Relaxed surfaces of Ba2SiO4 (Pnma)

Miller indices refer to the conventional cell with roughly a = 7.6 Å, b = 5.8 Å, c = 10.3 Å. A slab's termination, or an adsorbate's site, needn't be the most stable one. Unless it was free, the lattice is the bulk crystal's, which may come from another functional.

A (001) slab with H added as an adsorbate (8 Ba, 1 H, 16 O and 4 Si atoms, net moment 0.2 μB), relaxed in RPBE with the first 17 atoms held:
29
Lattice="5.9482 0 0 0 7.6333 0 0 0 25.217" pbc="T T F"
Ba 4.461 7.231 6.798
O 0.113 5.282 7.387
O 2.861 5.282 7.387
O 4.461 1.968 7.731
Ba 1.487 2.726 7.821
O 1.487 7.619 7.751
Si 1.487 5.976 7.996
Si 4.461 1.693 9.369
Ba 4.461 4.993 9.643
O 1.487 5.544 9.629
O 4.461 0.059 9.672
O 3.104 2.415 10.03
O 5.819 2.415 10.03
Ba 1.487 0.229 10.768
Ba 1.487 4.045 11.949
O 3.104 6.232 12.687
O 5.819 6.232 12.687
O 4.462 3.909 12.667
Ba 4.516 1.313 12.895
Si 4.467 5.455 13.257
O 1.353 1.598 13.367
Si 1.763 2.259 14.832
O 1.278 3.813 14.946
O 4.406 5.573 14.916
Ba 1.634 6.423 14.897
O 3.323 1.92 15.175
O 0.78 1.363 15.973
Ba 4.801 3.628 16.396
H 1.171 1.384 16.872

A (001) slab with H added as an adsorbate (8 Ba, 1 H, 16 O and 4 Si atoms), relaxed in RPBE with the first 17 atoms held:
29
Lattice="5.9482 0 0 0 7.6333 0 0 0 25.217" pbc="T T F"
Ba 4.461 7.231 6.798
O 0.113 5.282 7.387
O 2.861 5.282 7.387
O 4.461 1.968 7.731
Ba 1.487 2.726 7.821
O 1.487 7.619 7.751
Si 1.487 5.976 7.996
Si 4.461 1.693 9.369
Ba 4.461 4.993 9.643
O 1.487 5.544 9.629
O 4.461 0.059 9.672
O 3.104 2.415 10.03
O 5.819 2.415 10.03
Ba 1.487 0.229 10.768
Ba 1.487 4.045 11.949
O 3.104 6.232 12.687
O 5.819 6.232 12.687
Ba 4.462 1.26 12.863
O 4.46 3.881 12.934
O 1.491 1.704 12.993
Si 4.461 5.479 13.216
Si 1.491 2.035 14.637
O 1.469 3.662 14.92
O 4.46 5.613 14.988
Ba 1.489 6.396 15.065
O 0.123 1.274 15.219
O 2.869 1.295 15.218
H 4.462 6.513 15.369
Ba 4.485 2.976 16.272

A (001) slab with H added as an adsorbate (8 Ba, 1 H, 16 O and 4 Si atoms, net moment 0.2 μB), relaxed in RPBE with the first 17 atoms held:
29
Lattice="5.9482 0 0 0 7.6333 0 0 0 25.217" pbc="T T F"
Ba 4.461 7.231 6.798
O 0.113 5.282 7.387
O 2.861 5.282 7.387
O 4.461 1.968 7.731
Ba 1.487 2.726 7.821
O 1.487 7.619 7.751
Si 1.487 5.976 7.996
Si 4.461 1.693 9.369
Ba 4.461 4.993 9.643
O 1.487 5.544 9.629
O 4.461 0.059 9.672
O 3.104 2.415 10.03
O 5.819 2.415 10.03
Ba 1.487 0.229 10.768
Ba 1.487 4.045 11.949
O 3.104 6.232 12.687
O 5.819 6.232 12.687
O 4.451 3.886 12.833
Ba 4.464 1.277 12.88
O 1.577 1.7 13.006
Si 4.463 5.466 13.193
Si 1.559 2.038 14.647
O 1.285 3.646 14.927
O 4.441 5.531 14.969
Ba 1.518 6.38 15.035
O 3.009 1.465 15.219
O 0.273 1.157 15.255
H 4.499 6.411 15.396
Ba 4.773 2.955 16.337

A (001) slab (8 Ba, 16 O and 4 Si atoms), relaxed in RPBE with the first 17 atoms held:
28
Lattice="5.9482 0 0 0 7.6333 0 0 0 25.217" pbc="T T F"
Ba 4.461 7.231 6.798
O 0.113 5.282 7.387
O 2.861 5.282 7.387
O 4.461 1.968 7.731
Ba 1.487 2.726 7.821
O 1.487 7.619 7.751
Si 1.487 5.976 7.996
Si 4.461 1.693 9.369
Ba 4.461 4.993 9.643
O 1.487 5.544 9.629
O 4.461 0.059 9.672
O 3.104 2.415 10.03
O 5.819 2.415 10.03
Ba 1.487 0.229 10.768
Ba 1.487 4.045 11.949
O 3.104 6.232 12.687
O 5.819 6.232 12.687
O 4.462 3.875 13.038
Ba 4.461 1.175 13.068
O 1.492 1.727 13.084
Si 4.461 5.507 13.346
Si 1.489 2.156 14.718
Ba 1.489 6.539 14.895
O 1.483 3.799 14.966
O 4.46 5.779 14.985
O 0.116 1.457 15.324
O 2.863 1.463 15.327
Ba 4.467 3.409 15.917
